Relaxed point defects in Sr3BSbN2 (P212121)

Each is one defect in a periodic cell, named by the atoms that it adds and removes. Nearby atoms may have rearranged, and its site needn't be the most stable one. Unless it was free, the lattice is the bulk crystal's, which may come from another functional.

One N vacancy (B12N23Sb12Sr36, net moment 1 μB), relaxed in r2SCAN+rVV10:
83
Lattice="0 -10.128 0 -12.9516 -10.128 0 0 -20.256 -15.0703" pbc="T T T"
N -11.186 -34.425 -15.018
N -6.852 -34.423 -14.987
N -2.551 -24.294 -15.003
B -12.482 -30.446 -14.803
B -8.171 -30.444 -14.79
B -3.858 -30.448 -14.788
N -11.855 -29.305 -14.484
N -7.54 -29.3 -14.482
N -3.222 -29.307 -14.483
Sr -11.978 -36.985 -13.859
Sr -7.666 -26.853 -13.836
Sr -3.338 -26.864 -13.84
Sr -9.089 -33.479 -13.576
Sr -4.75 -23.355 -13.567
Sr -0.425 -23.358 -13.613
Sr -9.932 -29.91 -12.698
Sr -5.615 -29.919 -12.697
Sr -1.273 -19.802 -12.7
Sb -9.747 -26.842 -11.419
Sb -5.428 -26.837 -11.418
Sb -1.096 -16.753 -11.428
Sb -11.813 -31.954 -11.243
Sb -7.524 -21.79 -11.201
Sb -3.191 -21.796 -11.194
Sr -11.657 -24.813 -9.951
Sr -3.038 -24.874 -9.934
Sr -7.361 -24.849 -9.892
Sr -8.246 -28.389 -8.987
Sr -3.868 -18.245 -9.019
Sr -12.569 -28.228 -8.849
Sr -9.612 -21.782 -8.769
Sr -5.289 -21.756 -8.784
Sr -0.927 -21.694 -8.805
N -9.726 -24.232 -8.156
N -0.955 -14.042 -8.158
N -5.424 -24.185 -8.147
B -0.82 -15.339 -7.992
B -9.135 -25.387 -7.8
B -4.823 -15.209 -7.82
N -10.382 -19.188 -7.562
N -6.097 -19.219 -7.604
N -1.76 -19.187 -7.583
N -8.244 -26.326 -7.411
N -4.009 -16.202 -7.425
B -6.944 -20.203 -7.251
B -11.227 -20.183 -7.24
B -2.606 -20.178 -7.246
N -11.857 -21.339 -6.964
N -7.579 -21.346 -6.953
N -3.241 -21.324 -6.964
Sr -11.801 -23.836 -6.386
Sr -7.443 -23.8 -6.343
Sr -3.137 -13.641 -6.342
Sr -5.993 -17.165 -6.014
Sr -1.81 -17.119 -5.997
Sr -9.97 -17.255 -5.736
Sr -9.497 -20.81 -5.162
Sr -5.171 -20.722 -5.187
Sr -0.837 -10.588 -5.188
Sb -9.709 -13.755 -3.926
Sb -5.372 -13.654 -3.898
Sb -1.066 -13.668 -3.913
Sb -7.593 -18.742 -3.651
Sb -11.9 -18.776 -3.618
Sb -3.289 -8.599 -3.638
Sr -12.122 -15.672 -2.389
Sr -3.477 -15.645 -2.354
Sr -7.766 -15.647 -2.334
Sr -11.217 -12.112 -1.526
Sr -6.877 -12.101 -1.471
Sr -2.582 -12.099 -1.502
Sr -9.823 -18.735 -1.205
Sr -5.513 -8.606 -1.211
Sr -1.197 -8.609 -1.215
N -9.684 -16.289 -0.576
N -5.379 -6.165 -0.58
N -1.069 -6.162 -0.592
B -6.008 -15.151 -0.27
B -10.335 -15.149 -0.299
B -1.706 -5.022 -0.29
N -9.009 -11.169 -0.098
N -4.704 -11.17 -0.087
N -0.375 -1.04 -0.108
